Relaxed point defects in Nb2BeSi (P21/m)

Each is one defect in a periodic cell, named by the atoms that it adds and removes. Nearby atoms may have rearranged, and its site needn't be the most stable one. Unless it was free, the lattice is the bulk crystal's, which may come from another functional.

One Nb vacancy (Be16Nb31Si16), relaxed in r2SCAN:
63
Lattice="-2.6267 7.0893 -6.4537 -2.6267 -7.0893 -6.4537 -4.753 0 12.889" pbc="T T T"
Si -4.767 -0.782 -9.751
Nb -3.206 -4.428 -7.541
Nb -3.141 -0.921 -7.512
Nb -3.141 2.694 -7.512
Be -5.7 -0.88 -6.727
Be -4.544 -2.667 -6.259
Be -4.507 0.886 -6.253
Be -4.544 4.44 -6.259
Nb -7.05 0.886 -5.371
Nb -4.423 -4.405 -4.443
Nb -4.425 -0.881 -4.447
Nb -4.425 2.653 -4.447
Si -7.032 -0.893 -3.496
Si -2.024 -0.885 -3.51
Si -2.024 2.658 -3.51
Si -2.14 -4.535 -3.298
Si -5.598 -2.658 -2.969
Si -5.597 0.886 -2.982
Si -5.598 4.43 -2.969
Nb -3.206 0.886 -2.051
Nb -3.219 -2.611 -2.045
Nb -8.205 0.886 -2.049
Nb -3.219 4.383 -2.045
Nb -5.598 -4.412 -1.08
Nb -5.585 -0.872 -1.09
Nb -0.579 -0.889 -1.087
Nb -5.585 2.644 -1.09
Be -3.073 -4.437 -0.273
Be -8.085 -0.88 -0.211
Be -3.078 -0.873 -0.208
Be -3.078 2.645 -0.208
Be -6.91 -2.645 0.204
Be -6.926 0.886 0.213
Be -1.905 0.886 0.21
Be -6.91 4.417 0.204
Nb -4.4 -2.646 1.085
Nb -9.41 0.886 1.115
Nb -4.416 0.886 1.084
Nb -4.4 4.419 1.085
Nb -6.789 -4.421 2.043
Nb -6.782 -0.878 2.038
Nb -1.796 -0.912 2.011
Nb -6.782 2.65 2.038
Si -4.405 -4.424 2.958
Si -4.367 -0.842 2.969
Si -4.367 2.614 2.969
Si -8.012 -2.629 3.459
Si -7.958 0.886 3.534
Si -8.012 4.402 3.459
Si -2.778 0.886 3.555
Nb -5.587 -2.638 4.405
Nb -5.556 0.886 4.416
Nb -5.587 4.41 4.405
Nb -2.971 -0.905 5.374
Be -5.458 -4.437 6.243
Be -5.433 -0.897 6.252
Be -5.433 2.67 6.252
Be -4.278 0.886 6.662
Nb -6.787 -2.7 7.547
Nb -6.769 0.886 7.514
Nb -6.787 4.472 7.547
Nb -4.162 -0.896 8.497
Si -5.343 0.886 9.931

One Be vacancy (Be15Nb32Si16), relaxed in r2SCAN:
63
Lattice="-2.6267 7.0893 -6.4537 -2.6267 -7.0893 -6.4537 -4.753 0 12.889" pbc="T T T"
Si -4.655 -0.887 -9.957
Nb -5.83 0.886 -8.507
Nb -3.211 -4.42 -7.535
Nb -3.214 -0.877 -7.549
Nb -3.214 2.649 -7.549
Be -5.713 -0.881 -6.67
Be -4.55 -2.651 -6.25
Be -4.547 0.886 -6.248
Be -4.55 4.423 -6.25
Nb -7.045 0.886 -5.365
Nb -4.418 -4.425 -4.421
Nb -4.424 -0.88 -4.411
Nb -4.424 2.652 -4.411
Si -2.028 -4.43 -3.503
Si -7.038 -0.886 -3.487
Si -2.029 -0.882 -3.483
Si -2.029 2.654 -3.483
Si -5.6 -2.655 -2.962
Si -5.6 4.427 -2.962
Si -5.61 0.886 -2.929
Nb -3.211 -2.661 -2.049
Nb -8.202 0.886 -2.002
Nb -3.217 0.886 -2.04
Nb -3.211 4.433 -2.049
Nb -5.593 -4.44 -1.097
Nb -5.581 -0.916 -1.078
Nb -0.584 -0.897 -1.082
Nb -5.581 2.689 -1.078
Be -3.086 -4.436 -0.217
Be -8.104 -0.916 -0.222
Be -3.079 -0.892 -0.214
Be -3.079 2.664 -0.214
Be -6.93 -2.666 0.195
Be -1.928 0.886 0.205
Be -6.93 4.438 0.195
Nb -4.42 -2.665 1.075
Nb -9.451 0.886 1.051
Nb -4.404 0.886 1.076
Nb -4.42 4.438 1.075
Nb -6.797 -4.439 2.032
Nb -6.788 -0.896 1.992
Nb -1.791 -0.892 2.033
Nb -6.788 2.668 1.992
Si -4.405 -0.886 2.944
Si -4.405 2.659 2.944
Si -4.411 -4.431 2.967
Si -7.96 0.886 3.432
Si -7.966 -2.651 3.461
Si -2.97 0.886 3.473
Si -7.966 4.423 3.461
Nb -5.591 -2.641 4.396
Nb -5.582 0.886 4.392
Nb -5.591 4.413 4.396
Nb -2.966 -0.877 5.356
Be -5.477 -4.401 6.232
Be -5.463 -0.879 6.229
Be -5.463 2.651 6.229
Be -4.299 0.886 6.651
Nb -6.804 -2.641 7.519
Nb -6.796 0.886 7.522
Nb -6.804 4.413 7.519
Nb -4.17 -0.878 8.486
Si -5.334 0.886 9.948

One Si vacancy (Be16Nb32Si15), relaxed in r2SCAN:
63
Lattice="-2.6267 7.0893 -6.4537 -2.6267 -7.0893 -6.4537 -4.753 0 12.889" pbc="T T T"
Si -4.496 -0.665 -9.887
Si -4.496 2.437 -9.887
Nb -5.9 0.886 -8.456
Nb -3.211 -4.42 -7.557
Nb -3.206 -0.846 -7.533
Nb -3.206 2.619 -7.533
Be -5.716 -0.887 -6.648
Be -4.538 -2.646 -6.256
Be -4.555 0.886 -6.26
Be -4.538 4.418 -6.256
Nb -7.061 0.886 -5.365
Nb -4.377 -4.436 -4.404
Nb -4.418 -0.895 -4.409
Nb -4.418 2.668 -4.409
Si -7.034 -0.898 -3.501
Si -2.025 -0.912 -3.492
Si -2.025 2.684 -3.492
Si -5.6 -2.672 -2.973
Si -5.606 0.886 -2.975
Si -5.6 4.444 -2.973
Nb -3.198 -2.711 -2.066
Nb -8.217 0.886 -2.069
Nb -3.21 0.886 -2.055
Nb -3.198 4.483 -2.066
Nb -5.6 -4.434 -1.084
Nb -5.587 -0.89 -1.098
Nb -0.584 -0.897 -1.103
Nb -5.587 2.662 -1.098
Be -3.09 -4.43 -0.194
Be -8.089 -0.883 -0.237
Be -3.081 -0.899 -0.221
Be -3.081 2.671 -0.221
Be -6.931 -2.642 0.207
Be -6.943 0.886 0.198
Be -1.933 0.886 0.197
Be -6.931 4.414 0.207
Nb -9.458 0.886 0.994
Nb -4.426 -2.647 1.074
Nb -4.434 0.886 1.066
Nb -4.426 4.419 1.074
Nb -6.805 -4.41 2.033
Nb -1.75 -0.881 2.049
Nb -6.795 -0.839 2.022
Nb -6.795 2.612 2.022
Si -4.407 -4.419 2.953
Si -4.414 -0.878 2.96
Si -4.414 2.65 2.96
Si -7.997 -2.595 3.467
Si -2.992 0.886 3.48
Si -7.997 4.367 3.467
Nb -5.599 -2.651 4.4
Nb -5.662 0.886 4.392
Nb -5.599 4.423 4.4
Nb -2.973 -0.883 5.369
Be -5.462 -4.434 6.217
Be -5.474 -0.9 6.243
Be -5.474 2.672 6.243
Be -4.318 0.886 6.644
Nb -6.818 0.886 7.522
Nb -6.805 -2.713 7.551
Nb -6.805 4.485 7.551
Nb -4.178 -0.907 8.486
Si -5.359 0.886 9.915
